Relaxed crystal structures

Ti3CdB4 (R-3m), relaxed in r2SCAN:
{"group": "R-3m", "cell": {"a": 3.036, "c": 33.576}, "sites": [["Ti", "3a", 0, 0, 0], ["Ti", "6c", 0, 0, 0.0937], ["B", "6c", 0, 0, 0.3815], ["B", "6c", 0, 0, 0.2849], ["Cd", "3b", 0, 0, 0.5]]}

Ti3InB4 (R-3m), relaxed in r2SCAN:
{"group": "R-3m", "cell": {"a": 3.057, "c": 33.289}, "sites": [["Ti", "3a", 0, 0, 0], ["Ti", "6c", 0, 0, 0.0941], ["B", "6c", 0, 0, 0.3816], ["B", "6c", 0, 0, 0.2845], ["In", "3b", 0, 0, 0.5]]}
